Relaxed structures: Im-3m Nb(110) on F-43m BeS(110)

9 cells of Nb(110) on 4 of BeS(110), with [1-11] along [1-1-1]; the film is strained by −1.6% and −1.6% in the plane and +2.6% along its normal. The learned potential PET-MAD placed the film on the substrate, for up to three pairs of terminations. DFT then relaxed up to 6 Å on each side of the interface, with the rest of the substrate held and the rest of the film rigid, and the same atoms of each slab alone.

The interface (Be44Nb45S44), relaxed in r2SCAN+rVV10:
133
Lattice="6.8798 4.8647 0 -6.8798 4.8647 0 0 0 43.2" pbc="T T F"
S -1.723 3.59 7.181
S 1.717 3.59 7.181
S -1.723 8.455 7.181
S 1.717 8.455 7.181
Be -3.442 4.526 7.672
Be -0.002 4.526 7.672
Be 3.438 4.526 7.672
Be -0.002 9.39 7.672
Be -1.718 2.434 8.931
Be 1.722 2.434 8.931
Be -1.718 7.299 8.931
Be 1.722 7.299 8.931
S 0.002 1.22 8.988
S -3.438 6.085 8.988
S 0.002 6.085 8.988
S 3.441 6.085 8.988
S -1.72 3.641 10.687
S 1.72 3.641 10.687
Be -3.439 4.861 10.717
Be 0.001 4.861 10.717
Be 3.441 4.861 10.717
S -1.72 8.506 10.687
S 1.72 8.506 10.687
Be 0.001 9.726 10.717
S 0 1.216 12.41
Be -1.72 2.432 12.41
Be 1.72 2.432 12.41
S -3.44 6.081 12.41
S 0 6.081 12.41
S 3.44 6.081 12.41
Be -1.72 7.297 12.41
Be 1.72 7.297 12.41
Be 0 0 14.13
S -5.16 3.649 14.13
S -1.72 3.648 14.13
S 1.72 3.648 14.13
S 5.16 3.648 14.13
Be -3.44 4.865 14.13
Be 0 4.865 14.13
Be 3.44 4.865 14.13
S 0 1.216 15.85
Be -1.72 2.432 15.85
Be 1.72 2.432 15.85
S -3.44 6.081 15.85
S 0 6.081 15.85
S 3.44 6.081 15.85
Be -1.72 7.297 15.85
Be 1.72 7.297 15.85
Be 0 0 17.57
S -5.16 3.648 17.57
S -1.72 3.648 17.57
S 1.72 3.648 17.57
S 5.16 3.648 17.57
Be -3.44 4.865 17.57
Be 0 4.865 17.57
Be 3.44 4.865 17.57
S 0 1.216 19.29
Be -1.72 2.432 19.29
Be 1.72 2.432 19.29
S -3.44 6.081 19.29
S 0 6.081 19.29
S 3.44 6.081 19.29
Be -1.72 7.297 19.29
Be 1.72 7.297 19.29
Be -0.014 0.015 21.004
S 1.728 3.65 21.014
S -1.721 3.656 21.031
S 5.165 3.653 20.959
Be -3.452 4.829 20.964
Be 0.023 4.855 21.026
Be 3.437 4.884 21.022
S 1.701 8.517 21.024
S -3.438 6.082 22.619
Be -1.684 7.198 22.578
S -0.05 1.262 22.704
Be 1.7 2.403 22.691
Be -1.773 2.449 22.764
S 0.064 6.042 22.784
S 3.404 6.104 22.75
Be 1.711 7.358 22.782
S -1.774 8.427 24.149
Be 6.606 4.928 24.388
Be -3.447 5.127 24.389
Be 3.492 4.832 24.457
S 1.737 3.421 24.568
S -5.189 3.885 24.559
S -1.845 3.434 24.691
Be 0.692 5.3 24.66
Nb 2.916 2.071 26.549
Nb -0.094 3.165 26.496
Nb 5.189 3.743 26.576
Nb -3.309 4.228 26.61
Nb -0.993 5.829 26.593
Nb 4.49 6.416 26.557
Nb 2.186 4.844 26.698
Nb -6.22 5.325 26.718
Nb 1.311 7.354 26.651
Nb -2.446 6.388 28.947
Nb -0.935 1.009 28.969
Nb 1.374 2.613 28.975
Nb -1.694 3.681 28.967
Nb 3.669 4.23 28.994
Nb -4.756 4.792 29.013
Nb 0.572 5.29 28.983
Nb 2.893 6.938 28.976
Nb -0.171 7.999 28.982
Nb 0.595 0.445 31.362
Nb 2.888 2.066 31.362
Nb -0.17 3.147 31.362
Nb 5.181 3.688 31.362
Nb -3.228 4.229 31.362
Nb 2.123 4.769 31.362
Nb -0.934 5.85 31.362
Nb 4.417 6.391 31.362
Nb 1.359 7.472 31.362
Nb -0.935 0.989 33.756
Nb 1.358 2.611 33.756
Nb -1.7 3.692 33.756
Nb 3.651 4.232 33.756
Nb -4.757 4.773 33.756
Nb 0.594 5.313 33.756
Nb -2.464 6.394 33.756
Nb 2.887 6.935 33.756
Nb -0.171 8.016 33.756
Nb 0.591 0.45 36.029
Nb 2.884 2.072 36.029
Nb -0.174 3.153 36.029
Nb 5.177 3.693 36.029
Nb -3.231 4.234 36.029
Nb 2.12 4.774 36.029
Nb -0.938 5.855 36.029
Nb 4.413 6.396 36.029
Nb 1.355 7.477 36.029

The strained slab of Im-3m Nb(110) alone (Nb45), relaxed in r2SCAN+rVV10:
45
Lattice="6.8798 4.8647 0 -6.8798 4.8647 0 0 0 22.4" pbc="T T F"
Nb 0.571 0.459 6.487
Nb 2.865 2.082 6.488
Nb -0.193 3.161 6.488
Nb 5.159 3.703 6.487
Nb -3.25 4.245 6.488
Nb 2.101 4.783 6.487
Nb -0.957 5.866 6.487
Nb 4.393 6.404 6.487
Nb 1.336 7.488 6.487
Nb -0.95 0.998 8.798
Nb 1.344 2.621 8.798
Nb -1.714 3.702 8.797
Nb 3.637 4.242 8.798
Nb -4.771 4.783 8.798
Nb 0.58 5.324 8.797
Nb -2.478 6.405 8.798
Nb 2.873 6.945 8.797
Nb -0.185 8.026 8.798
Nb 0.586 0.458 11.198
Nb 2.879 2.079 11.198
Nb -0.179 3.16 11.198
Nb 5.172 3.701 11.198
Nb -3.236 4.241 11.198
Nb 2.115 4.782 11.198
Nb -0.943 5.863 11.198
Nb 4.408 6.403 11.198
Nb 1.35 7.484 11.198
Nb -0.944 1.002 13.592
Nb 1.349 2.623 13.592
Nb -1.708 3.704 13.592
Nb 3.642 4.245 13.592
Nb -4.766 4.785 13.592
Nb 0.585 5.326 13.592
Nb -2.473 6.407 13.592
Nb 2.878 6.947 13.592
Nb -0.18 8.028 13.592
Nb 0.582 0.463 15.865
Nb 2.875 2.084 15.865
Nb -0.182 3.165 15.865
Nb 5.169 3.706 15.865
Nb -3.24 4.246 15.865
Nb 2.111 4.787 15.865
Nb -0.947 5.868 15.865
Nb 4.404 6.409 15.865
Nb 1.347 7.489 15.865
